Relaxed structures: P4/mmm FePt(001) on Fd-3m Si(100)

2 cells of FePt(001) on 1 of Si(100), with [1-10] along [011]; the film is strained by −0.4% and −0.4% in the plane and +0.5% along its normal. The learned potential PET-MAD placed the film on the substrate, for up to three pairs of terminations. DFT then relaxed up to 6 Å on each side of the interface, with the rest of the substrate held and the rest of the film rigid, and the same atoms of each slab alone.

The interface (8 Fe, 2 H, 8 Pt and 17 Si atoms), relaxed in r2SCAN+rVV10:
35
Lattice="3.8403 0 0 0 3.8403 0 0 0 51.2" pbc="T T F"
H 1.923 1.659 6.874
H 1.915 3.691 8.024
Si 1.92 2.223 8.248
Si 3.839 1.895 9.539
Si 0 3.818 10.895
Si 1.92 0.002 12.251
Si 1.92 1.92 13.606
Si 0 1.92 14.964
Si 0 0 16.321
Si 1.92 0 17.679
Si 1.92 1.92 19.037
Si 0 1.92 20.395
Si 0 0 21.752
Si 1.92 0 23.11
Si 1.92 1.92 24.468
Si 0 1.92 25.839
Si 0 0 27.209
Si 1.92 3.839 28.563
Si 1.917 1.918 29.928
Fe 3.837 1.919 31.423
Fe 1.916 3.838 31.368
Pt 1.916 1.918 33.226
Pt 3.836 3.837 33.209
Fe 3.836 1.917 35.097
Fe 1.916 3.838 35.088
Pt 1.915 1.917 36.956
Pt 3.835 3.837 36.956
Fe 3.835 1.917 38.82
Fe 1.915 3.837 38.82
Pt 1.915 1.917 40.683
Pt 3.835 3.837 40.683
Fe 3.835 1.917 42.546
Fe 1.915 3.837 42.546
Pt 1.915 1.917 44.41
Pt 3.835 3.837 44.41

The strained slab of P4/mmm FePt(001) alone (8 Fe and 8 Pt atoms), relaxed in r2SCAN+rVV10:
16
Lattice="3.8403 0 0 0 3.8403 0 0 0 26.88" pbc="T T F"
Fe 3.832 1.913 6.935
Fe 1.911 3.833 6.935
Pt 1.911 1.914 8.77
Pt 3.831 3.834 8.77
Fe 3.832 1.914 10.646
Fe 1.911 3.834 10.646
Pt 1.911 1.914 12.508
Pt 3.831 3.834 12.508
Fe 3.831 1.914 14.372
Fe 1.911 3.834 14.372
Pt 1.911 1.914 16.235
Pt 3.831 3.834 16.235
Fe 3.831 1.914 18.098
Fe 1.911 3.834 18.098
Pt 1.911 1.914 19.962
Pt 3.831 3.834 19.962

The interface (8 Fe, 2 H, 8 Pt and 17 Si atoms), relaxed in r2SCAN+rVV10:
35
Lattice="3.8403 0 0 0 3.8403 0 0 0 51.2" pbc="T T F"
H 1.923 1.659 6.813
H 1.915 3.691 7.963
Si 1.92 2.223 8.187
Si 3.839 1.895 9.478
Si 0 3.818 10.835
Si 1.92 0.002 12.191
Si 1.92 1.92 13.545
Si 0 1.92 14.903
Si 0 0 16.261
Si 1.92 0 17.619
Si 1.92 1.92 18.976
Si 0 1.92 20.334
Si 0 0 21.692
Si 1.92 0 23.05
Si 1.92 1.92 24.407
Si 0 1.92 25.78
Si 0 3.84 27.144
Si 1.92 3.838 28.489
Si 1.919 1.918 29.856
Pt 3.839 1.917 31.326
Pt 1.919 3.837 31.324
Fe 3.84 3.838 33.196
Fe 1.918 1.916 33.257
Pt 3.838 1.916 35.079
Pt 1.918 3.836 35.087
Fe 1.918 1.916 36.944
Fe 3.838 3.836 36.944
Pt 3.838 1.916 38.808
Pt 1.918 3.836 38.808
Fe 1.918 1.916 40.671
Fe 3.838 3.836 40.671
Pt 3.838 1.916 42.534
Pt 1.918 3.836 42.534
Fe 1.918 1.916 44.398
Fe 3.838 3.836 44.398

The strained slab of P4/mmm FePt(001) alone (8 Fe and 8 Pt atoms), relaxed in r2SCAN+rVV10:
16
Lattice="3.8403 0 0 0 3.8403 0 0 0 26.88" pbc="T T F"
Pt 3.837 1.912 7
Pt 1.917 3.832 7
Fe 1.917 1.912 8.764
Fe 3.837 3.832 8.764
Pt 3.837 1.912 10.653
Pt 1.917 3.832 10.653
Fe 1.917 1.912 12.508
Fe 3.837 3.832 12.508
Pt 3.837 1.912 14.372
Pt 1.917 3.832 14.372
Fe 1.917 1.912 16.235
Fe 3.837 3.832 16.235
Pt 3.837 1.912 18.098
Pt 1.917 3.832 18.098
Fe 1.917 1.912 19.962
Fe 3.837 3.832 19.962
